Relaxed structures from a DFT study of an O vacancy near the interface of amorphous HfO2 on amorphous InGaZn4O7

They can include metastable forms and reference structures, such as a clean host or a free molecule. Learned potentials proposed many of the starting structures, and made any amorphous part.

A reaction's end (Ga11HHf40In11O156Zn44, charge +1), relaxed in HSE06:
263
Lattice="11 0 0 0 11 0 0 0 26.5684" pbc="T T T"
O 4.441 8.624 0.076
O 10.952 7.112 0.528
O 2.984 6.476 0.62
In 1.483 2.53 0.861
O 6.821 8.973 0.861
O 9.736 9.497 0.86
Zn 0.166 10.803 1.047
Zn 7.36 7.1 1.09
O 6.184 5.55 1.297
Zn 5.908 1.806 1.422
Zn 2.891 8.395 1.357
O 1.907 10.002 1.371
O 1.316 4.496 1.471
In 8.007 10.522 1.547
O 5.186 10.984 1.472
Zn 4.425 6 1.942
O 10.874 1.592 2.014
Zn 3.345 0.083 2.144
Zn 10.185 7.908 2.183
O 7.823 1.442 2.262
Zn 5.575 9.176 2.436
O 2.629 1.872 2.482
O 5.368 3.256 2.561
O 8.887 4.121 2.689
Zn 6.907 4.367 2.701
Ga 9.305 2.364 2.761
O 8.438 7.239 2.77
O 4.265 7.838 2.787
Zn 1.481 5.189 3.23
O 7.065 9.96 3.546
O 3.462 5.47 3.62
Zn 0.988 1.855 3.73
In 3.735 3.226 3.747
O 0.111 6.508 3.662
O 10.282 9.166 3.916
O 3.986 10.566 3.99
In 9.03 5.698 4.128
Zn 5.782 0.208 4.395
O 1.732 3.546 4.437
Zn 8.214 8.656 4.401
O 9.96 1.873 4.492
Ga 3.706 7.147 4.482
O 7.069 4.877 4.619
O 2.211 8.343 4.602
Zn 10.138 10.935 4.723
Ga 0.416 7.94 4.787
O 5.009 2.078 5.036
O 1.283 0.31 5.102
Ga 2.745 10.041 5.178
Zn 6.353 3.37 5.511
O 8.262 7.187 5.663
O 5.059 7.421 5.67
Zn 1.006 4.651 5.942
O 10.009 4.943 5.862
Zn 9.545 3.044 6.098
Zn 6.505 6.147 6.081
O 8.902 10.439 6.121
O 2.263 6.021 6.424
O 6.015 10.861 6.377
O 0.045 7.928 6.576
Ga 1.183 1.332 6.67
O 7.755 2.425 6.749
Zn 4.661 1.305 6.773
Zn 5.351 8.997 6.77
O 0.427 2.959 6.939
O 5.351 4.526 6.907
O 3.335 9.568 6.883
Ga 7.679 0.517 6.955
In 9.443 6.553 7.322
O 2.847 1.154 7.435
Zn 10.16 9.556 7.362
Zn 3.678 5.266 7.508
Zn 1.897 7.547 7.643
O 0.152 0.244 7.739
O 7.624 5.525 8.006
In 6.572 3.661 8.44
O 6.331 8.34 8.372
O 5.243 2.021 8.509
Ga 2.657 10.438 8.475
Zn 0.632 3.882 8.731
O 10.666 5.573 8.747
O 7.696 0.257 8.762
O 9.382 8.383 8.756
O 2.595 4.119 8.945
O 3.498 6.869 8.9
O 1.484 9.037 8.865
Zn 3.315 2.33 9.224
Ga 0.251 0.903 9.463
Zn 4.618 8.345 9.472
Zn 5.736 0.525 9.616
In 6.727 6.451 9.624
O 4.19 10.24 9.612
O 10.688 2.572 9.822
In 7.693 9.336 9.805
O 2.046 0.737 9.852
O 5.352 4.883 10.056
In 10.921 8.922 10.285
Zn 8.244 1.351 10.446
O 7.364 3.119 10.422
O 10.121 10.854 10.404
In 3.305 5.482 10.473
Ga 10.251 5.913 10.478
O 8.408 6.111 10.904
O 6.046 7.973 10.87
O 4.07 2.07 11.06
O 0.486 7.121 11.1
O 6.895 10.973 11.101
Zn 5.566 3.331 11.377
O 8.907 8.854 11.497
In 3.328 10.965 11.542
Zn 8.403 4.265 11.666
O 10.401 4.548 11.731
Zn 10.751 2.619 11.774
O 1.597 9.797 11.963
O 2.282 4.591 12.099
O 3.691 6.885 12.107
Zn 2.037 7.941 12.175
Zn 9.398 10.607 12.24
O 9.068 1.595 12.314
Zn 2.749 2.664 12.412
Zn 8.272 7.381 12.565
Ga 5.153 7.931 12.563
O 4.692 9.713 12.61
Zn 6.347 10.774 12.944
O 1.015 1.834 12.975
Zn 0.544 5.438 13.082
O 5.137 3.995 13.185
O 3.724 0.925 13.479
O 6.508 7.028 13.455
O 8.163 4.102 13.6
Zn 3.486 5.113 13.613
Zn 1.033 10.847 13.687
O 6.53 1.603 13.799
O 1.362 7.12 13.798
Ga 8.253 2.268 13.881
O 9.504 6.664 13.928
O 10.174 9.973 13.888
Zn 6.464 5.082 14.01
Zn 10.713 8.121 14.335
O 7.131 9.59 14.305
O 2.947 3.192 14.431
Zn 4.054 10.249 14.63
Hf 4.798 2.22 14.692
O 10.907 4.279 14.663
O 4.47 8.198 14.779
O 2.159 9.72 14.926
Hf 1.108 2.688 14.964
O 9.27 1.533 15.222
Hf 9.247 5.25 15.379
O 3.111 5.753 15.432
Hf 2.538 7.697 15.428
Hf 8.706 10.347 15.369
O 0.94 0.859 15.587
Hf 6.462 7.86 15.553
O 7.225 5.904 15.656
O 4.745 0.696 16.059
O 5.117 3.777 16.055
O 8.427 8.369 16.136
O 0.615 7.955 16.182
O 8.169 3.767 16.288
O 7.478 0.478 16.538
O 10.208 10.011 16.62
O 1.79 3.3 16.798
Hf 1.261 10.296 16.852
O 5.787 9.119 17.006
Hf 3.37 4.58 17.082
O 5.386 6.605 17.138
O 9.769 6.04 17.183
O 2.865 8.778 17.229
Hf 8.68 2.053 17.282
Hf 6.567 4.741 17.41
Hf 10.046 8.066 17.451
Hf 5.841 0.049 17.675
O 1.945 0.689 18.063
O 10.228 3.503 18.096
O 2.936 6.19 18.233
Hf 4.343 7.938 18.224
O 10.175 1.038 18.276
O 7.264 2.96 18.42
Hf 0.911 2.296 18.494
O 4.86 4.26 18.497
O 0.264 9.434 18.669
O 7.634 5.9 18.853
O 8.709 8.716 18.899
O 7.567 0.4 18.968
O 4.882 9.751 19.103
O 5.06 1.439 19.191
O 2.332 3.779 19.182
Hf 9.519 5.056 19.209
O 0.421 6.943 19.39
Hf 9.407 10.624 19.572
H 5.649 7.322 19.846
Hf 1.901 5.667 20.024
Hf 4.183 3.2 20.079
Hf 7.728 7.652 20.256
Hf 1.1 8.754 20.342
Hf 7.246 2.008 20.374
O 2.967 7.599 20.403
O 0.692 1.989 20.511
O 8.665 3.674 20.462
O 2.441 10.291 20.554
Hf 4.388 10.962 20.585
O 10.986 4.681 20.684
O 9.045 1.153 20.847
O 9.1 6.47 20.888
O 5.888 3.423 21.092
O 10.935 10.348 21.052
O 3.366 1.648 21.222
O 3.562 4.965 21.159
O 8.418 9.524 21.287
O 6.21 0.493 21.406
Hf 10.104 2.741 21.558
Hf 4.665 7.454 21.712
Hf 1.618 0.683 21.851
O 6.703 7.989 22.015
O 4.724 9.472 21.962
O 10.986 8.037 22.079
O 1.451 6.03 22.253
Hf 10.275 5.902 22.44
O 7.785 2.514 22.647
O 5.709 5.923 22.609
Hf 6.669 10.031 22.693
Hf 9.915 9.887 22.832
O 10.873 1.172 22.926
Hf 6.548 4.102 22.944
O 1.738 3.31 22.976
O 1.716 9.747 23.032
Hf 2.974 4.715 23.116
O 10.309 3.971 23.173
O 8.27 5.525 23.333
O 3.552 7.321 23.337
Hf 1.506 7.748 23.512
O 8.318 10.914 23.545
O 4.632 3.52 23.625
O 2.348 1.035 23.807
O 8.809 8.316 23.78
Hf 7.137 7.08 24.079
O 5.758 0.601 24.211
O 6.087 8.886 24.438
Hf 0.574 2.467 24.495
O 10.931 6.718 24.451
Hf 7.758 1.533 24.627
O 10.836 9.62 24.705
Hf 4.083 1.912 24.842
O 2.441 5.722 24.82
O 7.225 3.628 24.929
Zn 9.171 4.147 24.875
Hf 1.883 10.451 25.039
O 9.56 2.116 25.059
O 5.612 6.122 25.213
O 2.172 8.42 25.31
Hf 3.929 7.164 25.451
O 2.431 2.919 25.62
Hf 9.843 8.105 25.641
O 3.71 0.046 25.729
O 0.014 4.111 25.726
O 8.201 6.962 25.873
O 0.821 0.899 26.04
Hf 5.604 10.198 26.015
Zn 5.95 4.416 26.242
O 7.325 0.38 26.276
O 5.18 2.605 26.336
Hf 1.109 5.643 26.401

A reaction's end (Ga11HHf40In11O156Zn44, charge +1), relaxed in HSE06:
263
Lattice="11 0 0 0 11 0 0 0 26.5684" pbc="T T T"
O 4.38 8.62 0.104
O 10.947 7.138 0.539
O 2.953 6.481 0.619
In 1.494 2.528 0.852
O 6.755 8.986 0.923
O 9.701 9.515 0.892
Zn 0.143 10.813 1.048
Zn 7.337 7.124 1.116
O 6.162 5.568 1.304
Zn 5.901 1.809 1.424
Zn 2.861 8.383 1.414
O 1.867 9.989 1.415
O 1.295 4.489 1.452
O 5.158 10.994 1.527
In 7.972 10.521 1.583
O 10.872 1.601 2.015
Zn 4.41 6.036 1.958
Zn 3.31 0.072 2.163
Zn 10.166 7.929 2.188
O 7.815 1.443 2.296
O 2.631 1.879 2.473
Zn 5.529 9.162 2.524
O 5.39 3.253 2.574
O 8.892 4.129 2.681
Zn 6.912 4.385 2.695
Ga 9.304 2.369 2.763
O 8.428 7.246 2.784
O 4.215 7.823 2.851
Zn 1.469 5.178 3.208
O 3.451 5.437 3.605
O 7.047 9.96 3.58
Zn 0.986 1.857 3.723
In 3.74 3.228 3.736
O 0.111 6.508 3.655
O 10.266 9.171 3.922
O 3.981 10.575 4.009
In 9.043 5.702 4.125
Zn 5.777 0.238 4.395
O 1.731 3.541 4.427
Zn 8.215 8.668 4.427
O 9.964 1.88 4.497
O 7.089 4.88 4.618
Ga 3.63 7.067 4.579
O 2.189 8.35 4.596
Zn 10.142 10.944 4.727
Ga 0.402 7.946 4.778
O 5.016 2.085 5.036
O 1.282 0.309 5.097
Ga 2.738 10.031 5.179
Zn 6.371 3.37 5.496
O 8.283 7.186 5.671
O 5.058 7.399 5.678
Zn 1.047 4.677 5.919
O 10.047 4.953 5.857
Zn 9.571 3.057 6.099
Zn 6.524 6.149 6.077
O 8.907 10.422 6.119
O 2.373 6.072 6.293
O 6.014 10.861 6.383
O 0.079 7.924 6.578
Ga 1.195 1.338 6.659
O 7.772 2.421 6.742
Zn 5.369 8.989 6.744
Zn 4.675 1.318 6.773
Ga 7.689 0.51 6.947
O 0.468 2.98 6.927
O 5.372 4.516 6.9
O 3.31 9.509 6.886
In 9.47 6.554 7.322
O 2.86 1.126 7.415
Zn 10.183 9.556 7.362
Zn 3.71 5.285 7.496
Zn 1.981 7.628 7.566
O 0.142 0.267 7.724
O 7.653 5.51 7.993
O 6.354 8.333 8.343
In 6.595 3.65 8.423
O 5.247 2.02 8.514
Ga 2.672 10.444 8.475
Zn 0.655 3.879 8.724
O 10.697 5.57 8.735
O 7.706 0.251 8.754
O 9.399 8.38 8.75
O 2.622 4.132 8.918
O 3.506 6.874 8.858
O 1.485 9.06 8.855
Zn 3.328 2.336 9.222
Zn 4.644 8.339 9.44
Ga 0.266 0.905 9.453
Zn 5.754 0.515 9.602
In 6.758 6.447 9.6
O 4.205 10.233 9.603
O 2.063 0.75 9.842
O 10.709 2.575 9.815
In 7.713 9.333 9.795
O 5.373 4.889 10.046
In 10.941 8.921 10.281
Zn 8.257 1.327 10.447
O 7.373 3.1 10.401
O 10.143 10.858 10.401
In 3.325 5.498 10.458
Ga 10.291 5.912 10.467
O 6.083 7.982 10.833
O 8.442 6.107 10.878
O 4.069 2.067 11.067
O 0.513 7.124 11.096
O 6.902 10.962 11.092
Zn 5.571 3.324 11.353
O 8.94 8.866 11.485
In 3.351 10.955 11.536
Zn 8.441 4.246 11.605
O 10.436 4.541 11.713
Zn 10.755 2.606 11.769
O 1.624 9.798 11.965
O 2.311 4.602 12.086
O 3.725 6.913 12.051
Zn 2.064 7.942 12.181
O 9.081 1.573 12.303
Zn 9.46 10.6 12.258
Zn 2.717 2.665 12.38
Zn 8.326 7.385 12.534
Ga 5.19 7.935 12.521
O 4.733 9.712 12.61
Zn 6.405 10.75 12.949
O 1.009 1.813 12.973
Zn 0.571 5.432 13.075
O 5.138 3.979 13.171
O 6.556 7.045 13.401
O 3.7 0.881 13.481
O 8.19 4.085 13.532
Zn 3.473 5.063 13.654
Zn 1.076 10.823 13.713
O 6.542 1.592 13.788
O 1.428 7.09 13.793
Ga 8.269 2.252 13.87
Zn 6.497 5.104 13.852
O 9.549 6.646 13.885
O 10.226 9.928 13.898
O 7.191 9.578 14.315
O 2.932 3.163 14.388
Zn 10.78 8.078 14.356
Hf 4.782 2.176 14.645
Zn 4.078 10.204 14.62
O 10.917 4.258 14.657
O 4.528 8.181 14.788
O 2.177 9.672 14.947
Hf 1.108 2.652 14.968
O 9.331 1.502 15.18
Hf 9.241 5.233 15.31
Hf 8.784 10.267 15.404
O 3.123 5.716 15.475
Hf 2.594 7.67 15.469
Hf 6.519 7.838 15.538
O 1.002 0.825 15.614
O 7.213 5.847 15.552
O 4.792 0.667 16.026
O 5.05 3.717 16.037
O 8.151 3.693 16.145
O 8.486 8.313 16.131
O 0.646 7.789 16.187
O 7.579 0.419 16.57
O 10.312 9.921 16.649
O 1.792 3.283 16.799
Hf 1.347 10.254 16.904
O 5.458 6.561 17.086
O 5.905 9.089 17.05
Hf 8.739 2.048 17.198
Hf 3.321 4.604 17.168
Hf 6.51 4.595 17.191
O 9.58 5.994 17.169
O 2.924 8.741 17.234
Hf 10.142 7.968 17.506
Hf 5.867 0.061 17.672
O 10.234 3.496 18.043
O 1.953 0.69 18.11
Hf 4.525 7.933 18.218
O 10.169 1.01 18.274
O 7.231 2.841 18.277
O 2.98 6.231 18.34
Hf 0.904 2.292 18.505
O 4.871 4.246 18.471
O 0.412 9.302 18.685
O 7.527 5.615 18.862
O 8.781 8.696 18.928
O 7.493 0.292 19.033
O 4.728 9.894 18.985
O 5.105 1.505 19.219
O 2.308 3.82 19.168
Hf 9.619 5.091 19.164
O 0.184 6.666 19.163
H 7.076 5.214 19.621
Hf 9.364 10.642 19.578
Hf 4.179 3.26 20.09
Hf 1.821 5.694 20.063
Hf 7.194 2.01 20.301
O 8.632 3.659 20.372
Hf 7.734 7.868 20.411
O 0.611 2.039 20.515
Hf 1.124 8.901 20.465
Hf 4.37 0.018 20.562
O 2.707 7.584 20.65
O 2.408 10.404 20.624
O 10.926 4.668 20.733
O 8.97 1.167 20.835
O 8.94 6.422 20.9
O 5.914 3.496 21.061
O 10.87 10.42 21.065
O 3.347 1.721 21.185
O 3.498 4.947 21.193
O 8.385 9.592 21.321
O 6.154 0.57 21.447
Hf 9.986 2.773 21.577
Hf 4.694 7.472 21.674
Hf 1.581 0.825 21.874
O 4.684 9.509 21.933
O 10.941 7.995 22.028
O 6.675 8.09 22.17
O 1.362 5.93 22.307
Hf 10.183 5.925 22.457
O 5.758 5.952 22.563
O 7.817 2.583 22.672
Hf 6.56 10.134 22.785
O 1.679 3.188 22.931
Hf 9.917 9.939 22.893
O 10.817 1.178 22.974
Hf 6.515 4.124 22.963
O 1.532 9.735 22.999
Hf 2.876 4.649 23.124
O 10.266 3.982 23.2
O 3.546 7.289 23.331
O 8.256 5.547 23.422
Hf 1.516 7.702 23.449
O 4.595 3.519 23.609
O 8.285 10.947 23.576
O 2.398 0.971 23.786
O 8.83 8.333 23.792
Hf 7.107 7.135 24.104
O 5.722 0.619 24.224
Hf 0.49 2.494 24.525
O 10.93 6.762 24.456
O 6.045 8.93 24.518
Hf 7.731 1.559 24.675
O 2.419 5.706 24.822
O 10.766 9.728 24.794
Hf 4.051 1.911 24.855
Zn 9.115 4.196 24.893
O 7.17 3.631 24.956
Hf 1.837 10.447 25.015
O 9.515 2.141 25.133
O 5.59 6.135 25.202
O 2.148 8.43 25.248
Hf 3.895 7.17 25.442
O 2.381 2.945 25.567
O 10.963 4.15 25.723
Hf 9.839 8.134 25.654
O 3.663 0.063 25.774
O 8.175 7.036 25.905
O 0.816 0.923 26.044
Hf 5.541 10.202 26.096
O 7.267 0.414 26.319
Zn 5.902 4.434 26.26
O 5.119 2.623 26.358
Hf 1.085 5.663 26.4
